Relaxed structures: R-3m CaCN2(01-12) on P63/mmc Li3As(0001)

4 cells of CaCN2(01-12) on 5 of Li3As(0001), with [2-1-10] along [1-100]; the film is strained by +2.6% and +1.0% in the plane and −0.3% along its normal. The learned potential PET-MAD placed the film on the substrate, for up to three pairs of terminations. DFT then relaxed up to 6 Å on each side of the interface, with the rest of the substrate held and the rest of the film rigid, and the same atoms of each slab alone.

The interface (30 As, 28 C, 28 Ca, 90 Li and 56 N atoms), relaxed in r2SCAN+rVV10:
232
Lattice="0 7.5257 0 -10.8624 -3.7628 0 0 0 56" pbc="T T F"
Li -8.688 -2.509 7.252
Li -10.861 1.254 7.252
Li -6.516 1.254 7.252
Li -2.171 1.254 7.252
Li -4.343 5.017 7.252
As -6.517 -1.255 8.398
As -8.69 2.508 8.398
As -4.345 2.508 8.398
As 0 2.508 8.398
As -2.172 6.271 8.398
Li -8.691 -0.001 8.515
Li -4.346 -0.001 8.515
Li -6.518 3.762 8.515
Li -2.173 3.762 8.515
Li -0.001 7.525 8.515
Li -8.693 -2.511 9.743
Li -6.521 1.252 9.743
Li -2.176 1.252 9.743
Li -4.348 5.015 9.743
Li -0.003 5.015 9.743
Li -6.521 -1.254 11.005
Li -8.694 2.509 11.005
Li -4.349 2.509 11.005
Li -0.004 2.509 11.005
Li -2.176 6.271 11.005
As -8.69 -2.509 12.283
Li -8.69 0 12.283
Li -4.345 0 12.283
Li 0 0 12.283
As -6.517 1.254 12.283
As -2.173 1.254 12.283
Li -6.517 3.763 12.283
Li -2.173 3.763 12.283
As -4.345 5.017 12.283
As 0 5.017 12.283
Li -6.517 -1.254 13.568
Li -8.69 2.509 13.568
Li -4.345 2.509 13.568
Li 0 2.509 13.568
Li -2.173 6.271 13.568
Li -8.69 -2.509 14.873
Li -6.517 1.254 14.873
Li -2.173 1.254 14.873
Li -4.345 5.017 14.873
Li 0 5.017 14.873
As -6.517 -1.254 16.157
Li -8.69 0 16.157
Li -4.345 0 16.157
Li 0 0 16.157
As -8.69 2.509 16.157
As -4.345 2.509 16.157
As 0 2.509 16.157
Li -6.517 3.763 16.157
Li -2.173 3.763 16.157
As -2.173 6.271 16.157
Li -8.69 -2.509 17.442
Li -6.517 1.254 17.442
Li -2.173 1.254 17.442
Li -4.345 5.017 17.442
Li 0 5.017 17.442
Li -6.517 -1.254 18.747
Li -8.69 2.509 18.747
Li -4.345 2.509 18.747
Li 0 2.509 18.747
Li -2.173 6.271 18.747
As -8.69 -2.509 20.031
Li -8.69 0 20.031
Li -4.345 0 20.031
Li 0 0 20.031
As -6.517 1.254 20.031
As -2.173 1.254 20.031
Li -6.517 3.763 20.031
Li -2.173 3.763 20.031
As -4.345 5.017 20.031
As 0 5.017 20.031
Li -6.517 -1.254 21.316
Li -8.69 2.509 21.316
Li -4.345 2.509 21.316
Li 0 2.509 21.316
Li -2.173 6.271 21.316
Li -8.69 -2.509 22.621
Li -6.517 1.254 22.621
Li -2.173 1.254 22.621
Li -4.345 5.017 22.621
Li 0 5.017 22.621
As -6.517 -1.254 23.905
Li -8.69 0 23.905
Li -4.345 0 23.905
Li 0 0 23.905
As -8.69 2.509 23.905
As -4.345 2.509 23.905
As 0 2.509 23.905
Li -6.517 3.763 23.905
Li -2.173 3.763 23.905
As -2.173 6.271 23.905
Li -2.137 1.316 25.121
Li -8.694 -2.574 25.197
Li -6.522 1.241 25.206
Li -10.85 1.254 25.215
Li -4.401 5.055 25.201
Li -6.674 -1.202 26.516
Li -8.692 2.416 26.53
Li -4.417 2.47 26.46
Li -2.137 6.448 26.462
Li -10.699 -1.27 26.562
Li -2.177 3.881 27.175
Li -4.364 0.043 27.582
As -2.174 1.304 27.626
Li -6.476 3.76 27.73
As -8.682 -2.536 27.806
Li -0.008 0.048 27.766
As -4.364 5.056 27.794
As -6.489 1.243 27.88
As -0.034 5.062 27.908
Li -8.751 -0.06 28.302
Li -3.837 2.757 28.875
Li -6.484 -1.209 29.017
Li -8.52 2.674 28.975
Li -0.707 2.833 29.05
Li -2.395 6.357 29.004
N -3.312 2.836 30.834
N -3.21 -0.813 30.924
N -8.736 -0.589 30.913
N -8.655 2.885 30.949
Ca -10.003 -2.668 31.049
Ca -4.862 0.987 31.028
C -2.109 2.854 31.033
C -7.551 -0.756 31.108
Ca -10.316 1.176 31.054
Ca -4.684 4.801 31.073
C -2.033 -0.705 31.235
C -7.462 2.917 31.219
N -0.884 2.893 31.206
N -6.331 -0.948 31.252
N -6.265 2.955 31.484
N -0.833 6.901 31.495
N -10.031 -2.627 33.505
N -4.638 1.009 33.471
N -10.084 1.078 33.504
N -4.614 4.833 33.518
Ca -0.75 2.956 33.849
C -8.878 -2.672 33.923
Ca -6.187 -0.844 33.861
C -3.484 1.045 33.893
C -8.921 1.057 33.9
Ca -6.15 2.924 33.895
C -3.453 4.841 33.916
Ca -0.713 6.756 33.903
N -7.758 1.035 34.301
N -2.329 1.085 34.316
N -7.72 4.805 34.331
N -2.285 4.843 34.303
N -5.888 -0.767 36.272
N -5.888 2.996 36.272
N -0.457 2.996 36.272
N -0.457 6.758 36.272
C -10.198 -0.863 36.767
C -4.767 -0.863 36.767
Ca -7.482 1.022 36.767
Ca -2.051 1.022 36.767
C -10.198 2.9 36.767
C -4.767 2.9 36.767
Ca -7.482 4.785 36.767
Ca -2.051 4.785 36.767
N -9.077 -0.956 37.263
N -3.646 -0.956 37.263
N -9.077 2.807 37.263
N -3.646 2.807 37.263
N -7.15 1.114 39.182
N -1.719 1.114 39.182
N -7.15 4.877 39.182
N -1.719 4.877 39.182
Ca -8.744 -0.859 39.677
Ca -3.313 -0.859 39.677
C -6.029 1.018 39.677
C -0.598 1.018 39.677
Ca -8.744 2.904 39.677
Ca -3.313 2.904 39.677
C -6.029 4.781 39.677
C -0.598 4.781 39.677
N -10.339 -2.837 40.173
N -10.339 0.926 40.173
N -4.908 0.926 40.173
N -4.908 4.689 40.173
N -8.412 -0.767 42.092
N -2.981 -0.767 42.092
N -8.412 2.996 42.092
N -2.981 2.996 42.092
Ca -10.006 -2.741 42.587
C -7.291 -0.863 42.587
Ca -10.006 1.022 42.587
Ca -4.575 1.022 42.587
C -7.291 2.9 42.587
C -1.86 2.9 42.587
Ca -4.575 4.785 42.587
C -1.86 6.662 42.587
N -6.17 -0.956 43.082
N -6.17 2.807 43.082
N -0.739 2.807 43.082
N -0.739 6.57 43.082
N -9.708 -2.79 45.036
N -9.708 0.973 45.036
N -4.277 0.973 45.036
N -4.277 4.736 45.036
C -8.558 -2.794 45.465
Ca -5.841 -0.91 45.522
C -8.558 0.969 45.465
C -3.127 0.969 45.465
Ca -5.841 2.853 45.522
Ca -0.41 2.853 45.522
C -3.127 4.732 45.465
Ca -0.41 6.616 45.522
N -7.408 0.969 45.891
N -1.977 0.969 45.891
N -7.408 4.732 45.891
N -1.977 4.732 45.891
N -5.685 -0.911 48.033
N -5.685 2.852 48.033
N -0.254 2.852 48.033
N -0.254 6.615 48.033
Ca -7.27 0.974 48.293
Ca -1.839 0.974 48.293
Ca -7.27 4.737 48.293
Ca -1.839 4.737 48.293
C -9.921 -0.909 48.366
C -4.489 -0.909 48.366
C -9.921 2.853 48.366
C -4.489 2.853 48.366
N -8.741 -0.906 48.67
N -3.31 -0.906 48.67
N -8.741 2.857 48.67
N -3.31 2.857 48.67

The strained slab of R-3m CaCN2(01-12) alone (28 C, 28 Ca and 56 N atoms), relaxed in r2SCAN+rVV10:
112
Lattice="0 7.5257 0 -10.8624 -3.7628 0 0 0 32" pbc="T T F"
N -8.719 -0.804 7.083
N -3.288 -0.805 7.083
N -8.719 2.958 7.083
N -3.288 2.958 7.083
Ca -10.183 -2.687 7.421
C -7.533 -0.805 7.37
Ca -10.183 1.076 7.421
Ca -4.752 1.076 7.421
C -7.533 2.958 7.37
C -2.101 2.957 7.37
Ca -4.752 4.839 7.421
C -2.101 6.72 7.37
N -6.33 -0.806 7.675
N -6.33 2.957 7.675
N -0.899 2.957 7.675
N -0.899 6.72 7.675
N -10.083 -2.685 9.816
N -10.083 1.078 9.816
N -4.651 1.078 9.816
N -4.652 4.841 9.816
C -8.927 -2.691 10.232
Ca -6.213 -0.809 10.173
C -8.927 1.072 10.232
C -3.495 1.072 10.232
Ca -6.213 2.954 10.173
Ca -0.782 2.954 10.173
C -3.495 4.835 10.232
Ca -0.782 6.717 10.173
N -7.768 1.067 10.643
N -2.337 1.067 10.643
N -7.768 4.829 10.643
N -2.337 4.829 10.643
N -5.891 -0.766 12.593
N -5.891 2.997 12.593
N -0.46 2.997 12.593
N -0.46 6.76 12.593
C -10.201 -0.862 13.088
C -4.77 -0.862 13.088
Ca -7.485 1.024 13.088
Ca -2.054 1.024 13.088
C -10.201 2.901 13.088
C -4.77 2.901 13.088
Ca -7.485 4.787 13.088
Ca -2.054 4.787 13.088
N -9.08 -0.954 13.584
N -3.649 -0.954 13.584
N -9.08 2.809 13.584
N -3.649 2.809 13.584
N -7.153 1.116 15.503
N -1.722 1.116 15.503
N -7.153 4.879 15.503
N -1.722 4.879 15.503
Ca -8.747 -0.857 15.998
Ca -3.316 -0.858 15.998
C -6.032 1.02 15.998
C -0.601 1.02 15.998
Ca -8.747 2.905 15.998
Ca -3.316 2.905 15.998
C -6.032 4.783 15.998
C -0.601 4.783 15.998
N -10.342 -2.836 16.494
N -10.342 0.927 16.494
N -4.911 0.927 16.494
N -4.911 4.69 16.494
N -8.415 -0.766 18.413
N -2.984 -0.766 18.413
N -8.415 2.997 18.413
N -2.984 2.997 18.413
Ca -10.009 -2.739 18.908
C -7.294 -0.862 18.908
Ca -10.009 1.024 18.908
Ca -4.578 1.024 18.908
C -7.294 2.901 18.908
C -1.863 2.901 18.908
Ca -4.578 4.787 18.908
C -1.863 6.664 18.908
N -6.173 -0.954 19.403
N -6.173 2.809 19.403
N -0.742 2.809 19.403
N -0.742 6.572 19.403
N -9.711 -2.788 21.357
N -9.711 0.975 21.357
N -4.28 0.975 21.357
N -4.28 4.738 21.357
C -8.561 -2.792 21.786
Ca -5.844 -0.908 21.843
C -8.561 0.971 21.786
C -3.129 0.971 21.786
Ca -5.844 2.854 21.843
Ca -0.413 2.854 21.843
C -3.129 4.734 21.786
Ca -0.413 6.617 21.843
N -7.411 0.971 22.212
N -1.98 0.971 22.212
N -7.411 4.734 22.212
N -1.98 4.734 22.212
N -5.688 -0.91 24.354
N -5.688 2.853 24.354
N -0.257 2.853 24.354
N -0.257 6.616 24.354
Ca -7.273 0.976 24.614
Ca -1.841 0.976 24.614
Ca -7.273 4.739 24.614
Ca -1.841 4.739 24.614
C -9.923 -0.908 24.688
C -4.492 -0.908 24.688
C -9.923 2.855 24.688
C -4.492 2.855 24.688
N -8.744 -0.904 24.991
N -3.313 -0.904 24.991
N -8.744 2.859 24.991
N -3.313 2.859 24.991
